Relaxed structures from a DFT study of these cases:
- a Si dangling bond (backed by three Si, a model of the Pb1 centre) with added F near the interface of SiO2 on Si(001) (model 3)
- a Si dangling bond (backed by three Si, a model of the Pb1 centre) near the interface of SiO2 on Si(001) (model 3)

They can include metastable forms and reference structures, such as a clean host or a free molecule. Learned potentials proposed many of the starting structures, and made any amorphous part.

A periodic cell (FH5O69Si133), relaxed in r2SCAN:
208
Lattice="10.8886 0 0 0 10.8886 0 0.5359 0.1607 30.0152" pbc="T T T"
O 2.819 8.188 0.145
O 8.326 2.7 0.239
Si 4.407 4.103 0.627
Si 1.664 7.096 0.599
Si 3.94 9.309 0.617
Si 1.293 1.283 0.71
Si 9.148 9.095 0.741
Si 7.256 1.557 0.766
Si 9.44 3.771 0.826
Si 7.459 7.374 0.763
Si 2.825 5.406 1.843
Si 5.584 8.206 1.938
Si 2.839 0.03 1.962
Si 8.33 5.515 1.963
Si 0.099 8.202 1.964
Si 5.683 2.766 2.05
Si 8.306 10.841 2.093
Si 0.05 2.615 2.171
Si 4.234 1.382 3.324
Si 1.495 4.083 3.318
Si 4.227 6.759 3.259
Si 1.464 9.564 3.341
Si 6.99 4.16 3.395
Si 9.721 6.786 3.373
Si 6.847 9.562 3.406
Si 9.637 1.264 3.515
Si 2.858 8.15 4.633
Si 2.863 2.734 4.689
Si 0.169 5.429 4.735
Si 5.564 5.465 4.719
Si 8.285 8.163 4.688
Si 5.538 0.037 4.763
Si 8.298 2.735 4.757
Si 0.152 10.843 4.812
Si 1.511 1.371 6.089
Si 6.92 1.39 6.109
Si 4.215 4.09 6.074
Si 9.686 4.073 6.099
Si 1.525 6.812 6.065
Si 6.935 6.819 6.08
Si 4.18 9.514 6.062
Si 9.636 9.492 6.108
Si 8.302 5.44 7.43
Si 2.867 5.453 7.446
Si 0.135 8.141 7.436
Si 5.564 8.181 7.435
Si 2.845 10.88 7.443
Si 0.145 2.71 7.462
Si 5.567 2.745 7.456
Si 8.291 10.894 7.45
Si 4.205 1.369 8.788
Si 9.657 1.356 8.828
Si 1.51 4.075 8.805
Si 6.946 4.092 8.814
Si 4.224 6.815 8.821
Si 9.67 6.783 8.797
Si 1.476 9.52 8.801
Si 6.914 9.546 8.807
Si 8.288 8.152 10.123
Si 2.873 2.724 10.172
Si 8.294 2.728 10.19
Si 11.027 5.416 10.154
Si 5.595 5.452 10.178
Si 2.843 8.178 10.174
Si 5.552 10.927 10.159
Si 11.018 10.871 10.179
Si 1.516 1.35 11.519
Si 6.887 1.395 11.548
Si 4.243 4.085 11.544
Si 9.675 4.085 11.549
Si 1.501 6.761 11.513
Si 6.962 6.812 11.535
Si 9.623 9.495 11.5
Si 4.192 9.581 11.522
Si 10.955 8.069 12.822
Si 5.58 8.218 12.821
Si 8.224 10.85 12.827
Si 11.058 2.706 12.865
Si 2.901 5.447 12.902
Si 8.318 5.449 12.925
Si 2.849 10.916 12.945
Si 5.572 2.771 12.984
Si 9.61 1.325 14.099
Si 1.425 9.415 14.111
Si 1.553 4.046 14.243
Si 4.277 6.889 14.212
Si 9.656 6.788 14.337
Si 6.889 9.525 14.26
Si 4.211 1.402 14.368
Si 6.964 4.162 14.355
Si 10.892 10.728 15.382
Si 2.808 8.175 15.523
Si 8.373 2.692 15.562
Si 11.087 5.388 15.611
Si 8.263 8.197 15.648
Si 3.067 2.966 15.741
Si 5.76 5.762 15.664
Si 5.579 10.899 15.68
O 1.14 0.789 16.098
Si 10.176 3.581 16.783
Si 7.258 1.148 16.937
Si 4.208 4.627 16.869
Si 1.786 6.565 16.897
Si 3.997 9.63 16.895
Si 9.406 9.762 16.912
Si 0.89 1.93 17.216
O 2.392 2.553 17.238
Si 6.912 7.136 17.254
O 3 5.6 17.428
O 8.348 10.912 17.44
H 3.099 10.558 17.636
O 4.97 3.975 18.149
O 6.73 1.987 18.234
O 1.075 7.22 18.205
O 10.008 9.021 18.245
F 9.916 3.888 18.348
Si 5.378 8.536 18.38
O 0.342 1.187 18.543
Si 6.284 3.401 18.884
O 7.502 4.472 18.861
O 9.544 6.469 18.926
Si 10.616 7.688 18.956
Si 7.981 6.016 19.116
O 5.991 9.817 19.233
O 4.774 7.51 19.523
Si 10.929 1.219 20.129
O 5.843 3.127 20.398
O 9.338 1.152 20.482
O 11.041 8.111 20.458
O 0.677 2.579 20.684
O 7.729 6.292 20.713
Si 5.66 10.394 20.719
O 0.707 10.756 20.749
O 4.675 0.782 20.759
O 3.261 2.944 21.031
Si 4.571 7.656 21.132
Si 4.725 2.329 21.243
O 1.598 4.951 21.403
Si 10.941 9.423 21.401
O 7.048 10.88 21.363
O 3.046 7.251 21.481
O 4.931 9.19 21.535
Si 8.606 0.241 21.619
Si 1.784 3.331 21.575
O 9.361 9.699 21.658
O 5.529 6.668 21.97
Si 7.022 6.09 22.163
Si 2.341 6.059 22.317
O 6.992 4.535 22.637
O 5.225 2.497 22.777
O 0.799 9.152 22.799
O 8.756 0.968 23.047
O 1.517 2.821 23.083
O 3.489 5.235 23.11
O 7.729 6.944 23.348
O 1.36 6.678 23.435
Si 6.215 3.482 23.605
H 1.972 3.237 23.823
Si 0.678 8.042 23.964
O 10.033 7.718 24.263
Si 8.105 1.196 24.5
O 7.221 2.551 24.46
Si 3.93 5.108 24.649
O 5.347 4.345 24.667
Si 8.59 7.195 24.695
O 7.202 10.785 24.91
O 2.753 4.201 25.311
O 4.056 6.563 25.328
O 1.367 8.59 25.301
O 9.334 1.414 25.528
O 8.721 5.791 25.51
O 7.959 8.343 25.66
O 5.445 8.819 25.72
Si 6.895 9.54 25.913
H 2.835 10.579 25.853
O 0.768 2.68 26.161
Si 4.553 7.649 26.423
Si 2.155 9.421 26.441
Si 10.167 2.221 26.645
Si 2.046 3.556 26.613
O 9.362 3.594 26.986
Si 8.977 5.173 26.986
O 3.261 8.387 27.066
O 3.133 2.602 27.329
O 5.306 4.139 27.418
O 6.944 10.167 27.415
O 5.414 6.821 27.53
O 1.648 4.769 27.594
O 1.11 9.951 27.562
O 5.389 1.431 27.733
O 10.197 6.016 27.677
O 7.617 5.351 27.835
O 10.364 1.182 27.881
Si 4.583 2.804 28.009
Si 6.033 5.433 28.099
Si 6.165 0.213 28.483
Si 0.586 5.519 28.55
Si 11.033 10.758 28.577
O 9.922 9.733 29.179
O 1.379 6.721 29.285
H 7.708 7.299 29.345
O 5.107 10.174 29.29
O 7.223 0.909 29.482
O 4.426 3.096 29.597
O 10.912 4.442 29.607
H 2.348 2.382 29.728
O 5.77 5.347 29.704
O 0.96 0.328 29.892

A periodic cell (FH5O69Si133), relaxed in r2SCAN:
208
Lattice="10.8886 0 0 0 10.8886 0 0.5359 0.1607 30.0152" pbc="T T T"
O 2.811 8.197 0.148
O 8.317 2.718 0.24
Si 4.387 4.109 0.642
Si 1.656 7.109 0.607
Si 3.93 9.319 0.625
Si 1.286 1.277 0.707
Si 9.138 9.106 0.738
Si 7.247 1.579 0.774
Si 9.438 3.778 0.831
Si 7.447 7.386 0.761
Si 2.809 5.417 1.851
Si 5.572 8.213 1.939
Si 2.831 0.04 1.968
Si 8.321 5.527 1.958
Si 0.087 8.218 1.966
Si 5.671 2.78 2.058
Si 8.295 10.854 2.089
Si 0.039 2.61 2.17
Si 4.223 1.393 3.324
Si 1.477 4.089 3.315
Si 4.211 6.771 3.261
Si 1.449 9.58 3.345
Si 6.977 4.179 3.395
Si 9.707 6.8 3.368
Si 6.832 9.577 3.4
Si 9.62 1.273 3.52
Si 2.841 8.162 4.634
Si 2.847 2.744 4.682
Si 0.151 5.44 4.726
Si 5.548 5.481 4.72
Si 8.27 8.178 4.678
Si 5.524 0.05 4.759
Si 8.281 2.751 4.756
Si 0.136 10.857 4.818
Si 1.494 1.394 6.088
Si 6.901 1.404 6.104
Si 4.195 4.099 6.065
Si 9.668 4.094 6.094
Si 1.503 6.821 6.059
Si 6.918 6.842 6.072
Si 4.163 9.531 6.056
Si 9.615 9.503 6.103
Si 5.547 2.759 7.449
Si 2.843 5.456 7.433
Si 8.285 5.466 7.42
Si 10.996 8.149 7.43
Si 5.548 8.202 7.429
Si 2.826 10.898 7.434
Si 8.269 10.907 7.442
Si 11.016 2.738 7.459
Si 4.183 1.386 8.781
Si 9.639 1.373 8.806
Si 1.478 4.107 8.817
Si 6.931 4.115 8.792
Si 4.205 6.818 8.789
Si 9.639 6.806 8.806
Si 1.451 9.533 8.78
Si 6.894 9.566 8.809
Si 2.815 8.169 10.126
Si 8.262 8.178 10.14
Si 5.53 0.059 10.156
Si 2.843 2.735 10.162
Si 8.283 2.753 10.157
Si 5.582 5.475 10.153
Si 10.995 5.455 10.18
Si 10.989 10.882 10.155
Si 1.485 1.344 11.499
Si 6.879 1.439 11.516
Si 4.221 4.114 11.5
Si 9.646 4.091 11.549
Si 1.468 6.829 11.529
Si 6.928 6.828 11.541
Si 4.162 9.548 11.464
Si 9.6 9.536 11.509
Si 5.53 8.233 12.823
Si 8.209 10.917 12.818
Si 11.034 2.696 12.854
Si 5.551 2.804 12.931
Si 2.879 5.474 12.852
Si 8.281 5.456 12.922
Si 10.955 8.174 12.878
Si 2.809 10.845 12.874
Si 9.589 1.353 14.148
Si 4.222 1.3 14.179
Si 1.572 4.042 14.173
Si 4.182 6.92 14.205
Si 6.854 9.584 14.215
Si 9.657 6.802 14.297
Si 1.395 9.519 14.261
Si 6.888 4.2 14.351
Si 11.108 5.364 15.521
Si 8.254 8.257 15.53
Si 2.95 2.656 15.552
Si 8.305 2.745 15.557
Si 5.679 5.836 15.629
Si 2.732 8.145 15.605
Si 10.837 10.837 15.568
Si 5.546 10.94 15.662
O 4.142 3.364 16.395
Si 10.155 3.604 16.708
O 2.123 1.995 16.797
Si 3.883 9.732 16.85
Si 9.308 9.718 16.945
Si 7.222 1.205 16.955
Si 0.549 1.642 16.992
Si 1.722 6.455 16.966
Si 6.769 7.366 17.044
Si 4.384 4.77 17.157
O 2.948 5.488 17.513
H 2.913 10.662 17.482
O 8.266 10.907 17.459
O 6.755 2.159 18.198
O 0.832 6.948 18.239
O 9.835 8.818 18.226
F 10.118 4.113 18.253
Si 5.278 8.694 18.317
O 7.48 6.754 18.392
O 11.109 1.145 18.501
O 5.284 4.422 18.461
Si 10.394 7.475 19.031
Si 6.502 3.521 19.06
O 7.843 4.418 19.24
O 5.948 9.909 19.214
Si 8.426 5.962 19.439
O 4.716 7.6 19.411
Si 10.949 1.183 20.101
O 9.377 1.185 20.539
O 5.984 3.015 20.49
O 10.968 8.042 20.454
O 0.797 2.512 20.618
Si 5.681 10.385 20.748
O 0.702 10.687 20.68
O 4.664 0.742 20.881
O 3.365 2.979 20.994
O 8.171 6.259 21.029
Si 4.65 7.609 21.036
Si 4.789 2.305 21.298
O 1.653 4.913 21.403
O 3.141 7.196 21.449
Si 10.921 9.376 21.369
O 7.075 10.896 21.354
Si 1.867 3.291 21.534
O 5.04 9.112 21.531
Si 8.626 0.257 21.644
O 5.679 6.562 21.703
O 9.36 9.705 21.667
Si 7.117 6.067 22.25
Si 2.407 6.032 22.299
O 7.032 4.519 22.734
O 5.227 2.498 22.849
O 0.791 9.113 22.767
O 1.611 2.747 23.032
O 8.755 0.971 23.08
O 3.563 5.237 23.112
O 1.411 6.664 23.398
O 7.557 6.977 23.52
Si 6.227 3.47 23.679
H 2.017 3.189 23.785
Si 0.661 7.995 23.924
O 10.008 7.628 24.172
Si 8.116 1.184 24.539
O 7.225 2.533 24.534
O 5.354 4.333 24.735
Si 3.945 5.106 24.667
Si 8.581 7.198 24.754
O 7.223 10.766 24.936
O 2.74 4.216 25.301
O 4.066 6.566 25.334
O 1.295 8.537 25.297
O 9.348 1.4 25.562
O 8.728 5.789 25.555
O 8.051 8.373 25.747
O 5.5 8.792 25.737
H 2.761 10.551 25.754
Si 6.933 9.535 25.955
O 0.759 2.698 26.161
Si 4.562 7.653 26.426
Si 2.115 9.401 26.394
Si 2.038 3.575 26.609
Si 10.171 2.226 26.671
O 9.357 3.589 27.023
Si 8.968 5.168 27.028
O 3.258 8.41 27.023
O 3.121 2.62 27.33
O 5.291 4.149 27.443
O 6.946 10.183 27.447
O 1.099 9.946 27.536
O 1.639 4.79 27.588
O 5.395 6.828 27.557
O 5.369 1.441 27.743
O 10.179 6.018 27.722
O 10.389 1.196 27.909
O 7.603 5.349 27.866
Si 4.566 2.814 28.022
Si 6.018 5.44 28.124
Si 6.151 0.231 28.498
Si 0.587 5.524 28.566
Si 11.043 10.749 28.574
O 9.921 9.735 29.175
O 1.378 6.732 29.292
H 7.69 7.317 29.343
O 5.094 10.189 29.301
O 7.204 0.935 29.493
O 4.403 3.103 29.611
O 10.935 4.439 29.626
H 2.322 2.381 29.719
O 5.753 5.357 29.728
O 0.986 0.294 29.89

A periodic cell (FH5O69Si133), relaxed in HSE06:
208
Lattice="10.8886 0 0 0 10.8886 0 0.5359 0.1607 30.0152" pbc="T T T"
O 2.824 8.185 0.178
O 8.32 2.706 0.275
Si 4.412 4.115 0.641
Si 1.67 7.094 0.625
Si 3.941 9.308 0.646
Si 1.295 1.278 0.729
Si 7.252 1.56 0.79
Si 7.467 7.379 0.801
Si 9.156 9.103 0.766
Si 9.435 3.773 0.856
Si 2.835 5.413 1.867
Si 2.83 0.022 1.986
Si 8.329 5.516 1.995
Si 0.1 8.201 1.985
Si 5.586 8.207 1.964
Si 5.676 2.769 2.066
Si 8.306 10.844 2.113
Si 0.052 2.612 2.187
Si 4.228 1.382 3.338
Si 1.497 4.084 3.331
Si 4.229 6.763 3.281
Si 6.983 4.16 3.413
Si 9.722 6.789 3.394
Si 1.46 9.561 3.364
Si 6.847 9.566 3.424
Si 9.636 1.266 3.533
Si 2.857 8.15 4.649
Si 2.86 2.735 4.701
Si 0.171 5.43 4.746
Si 5.562 5.467 4.736
Si 8.284 8.166 4.7
Si 5.534 0.042 4.773
Si 8.295 2.737 4.768
Si 0.148 10.844 4.826
Si 1.507 1.373 6.098
Si 6.917 1.393 6.117
Si 4.21 4.092 6.083
Si 9.683 4.076 6.104
Si 1.523 6.812 6.074
Si 6.933 6.823 6.09
Si 4.177 9.518 6.07
Si 9.632 9.494 6.117
Si 8.3 5.442 7.432
Si 11.019 8.142 7.438
Si 5.56 8.185 7.439
Si 2.841 10.883 7.446
Si 0.14 2.713 7.465
Si 5.563 2.747 7.459
Si 2.863 5.455 7.451
Si 8.285 10.897 7.454
Si 4.201 1.373 8.787
Si 9.651 1.36 8.827
Si 1.504 4.079 8.804
Si 6.942 4.095 8.812
Si 4.218 6.819 8.821
Si 9.666 6.787 8.795
Si 1.47 9.522 8.799
Si 6.909 9.55 8.808
Si 11.021 5.421 10.149
Si 8.283 8.155 10.116
Si 2.868 2.727 10.164
Si 8.287 2.731 10.184
Si 5.59 5.455 10.17
Si 2.835 8.181 10.169
Si 5.547 10.931 10.155
Si 11.012 10.874 10.171
Si 1.51 1.352 11.505
Si 6.881 1.399 11.542
Si 4.238 4.088 11.531
Si 9.667 4.091 11.536
Si 1.495 6.766 11.507
Si 6.954 6.817 11.524
Si 9.617 9.498 11.489
Si 4.184 9.585 11.512
Si 11.051 2.71 12.841
Si 10.947 8.076 12.811
Si 5.571 8.222 12.804
Si 8.218 10.85 12.814
Si 2.898 5.45 12.886
Si 8.308 5.454 12.907
Si 2.841 10.92 12.93
Si 5.563 2.775 12.971
Si 9.606 1.33 14.075
Si 1.419 9.424 14.098
Si 1.544 4.048 14.214
Si 4.271 6.893 14.195
Si 6.877 9.526 14.242
Si 6.953 4.17 14.334
Si 9.642 6.794 14.316
Si 4.201 1.405 14.351
Si 10.877 10.733 15.364
Si 8.363 2.695 15.525
Si 2.804 8.178 15.503
Si 11.082 5.393 15.57
Si 5.749 5.766 15.648
Si 8.238 8.191 15.631
Si 3.048 2.968 15.717
Si 5.57 10.902 15.658
O 1.112 0.774 16.115
Si 10.166 3.589 16.736
Si 4.191 4.628 16.842
Si 7.248 1.159 16.904
Si 1.771 6.566 16.866
Si 3.994 9.631 16.875
Si 9.381 9.762 16.877
Si 0.872 1.941 17.205
O 2.373 2.557 17.207
Si 6.895 7.135 17.248
O 2.983 5.602 17.394
O 8.333 10.919 17.4
H 3.093 10.56 17.606
O 4.958 3.98 18.117
O 6.724 2.008 18.193
O 1.044 7.214 18.165
O 9.994 9.022 18.201
F 9.888 3.927 18.287
Si 5.363 8.539 18.375
O 11.216 1.243 18.553
Si 6.265 3.408 18.861
O 7.475 4.484 18.863
O 9.52 6.491 18.927
Si 10.601 7.7 18.926
Si 7.966 6.021 19.118
O 5.971 9.82 19.226
O 4.763 7.52 19.522
Si 10.917 1.245 20.137
O 5.812 3.119 20.367
O 11.045 8.141 20.414
O 9.329 1.17 20.496
O 0.658 2.595 20.715
O 7.724 6.289 20.716
Si 5.651 10.394 20.712
O 0.698 10.777 20.734
O 4.664 0.779 20.757
O 3.243 2.936 21.039
Si 4.57 7.662 21.13
Si 4.71 2.326 21.231
O 7.043 10.876 21.346
O 1.598 4.954 21.429
Si 10.936 9.438 21.372
O 3.051 7.248 21.484
O 4.924 9.195 21.532
Si 8.597 0.24 21.614
Si 1.776 3.336 21.597
O 9.357 9.703 21.628
O 5.537 6.687 21.97
Si 7.023 6.096 22.167
Si 2.34 6.07 22.331
O 6.971 4.543 22.64
O 5.224 2.497 22.757
O 0.787 9.16 22.771
O 8.739 0.938 23.054
O 1.522 2.824 23.102
O 3.482 5.252 23.131
O 1.357 6.704 23.434
O 7.741 6.936 23.354
Si 6.202 3.478 23.596
H 1.961 3.251 23.842
Si 0.673 8.069 23.951
O 10.032 7.745 24.264
O 7.214 2.549 24.439
Si 8.097 1.197 24.503
O 5.325 4.317 24.668
Si 3.926 5.106 24.664
Si 8.596 7.21 24.699
O 7.194 10.799 24.942
O 2.739 4.218 25.33
O 4.078 6.555 25.342
O 1.367 8.637 25.275
O 9.33 1.439 25.518
O 8.745 5.816 25.527
O 7.954 8.357 25.655
O 5.445 8.82 25.748
Si 6.89 9.548 25.933
H 2.844 10.597 25.883
O 0.769 2.681 26.182
Si 4.55 7.647 26.438
Si 2.149 9.432 26.441
Si 10.162 2.227 26.647
Si 2.043 3.562 26.631
O 9.365 3.604 26.989
Si 8.985 5.184 26.997
O 3.244 8.38 27.054
O 3.141 2.618 27.34
O 5.324 4.136 27.436
O 6.933 10.171 27.437
O 1.638 4.761 27.623
O 5.399 6.819 27.553
O 1.097 9.947 27.561
O 10.2 6.014 27.705
O 5.38 1.434 27.771
O 7.618 5.369 27.833
O 10.349 1.171 27.869
Si 4.586 2.814 28.028
Si 6.037 5.437 28.112
Si 6.162 0.216 28.511
Si 0.585 5.515 28.58
Si 11.029 10.761 28.577
O 9.932 9.739 29.206
O 1.387 6.707 29.318
O 5.114 10.178 29.328
H 7.72 7.292 29.385
O 7.22 0.913 29.506
O 4.416 3.122 29.609
O 10.904 4.45 29.641
O 5.783 5.348 29.717
H 2.385 2.383 29.774
O 0.967 0.351 29.876
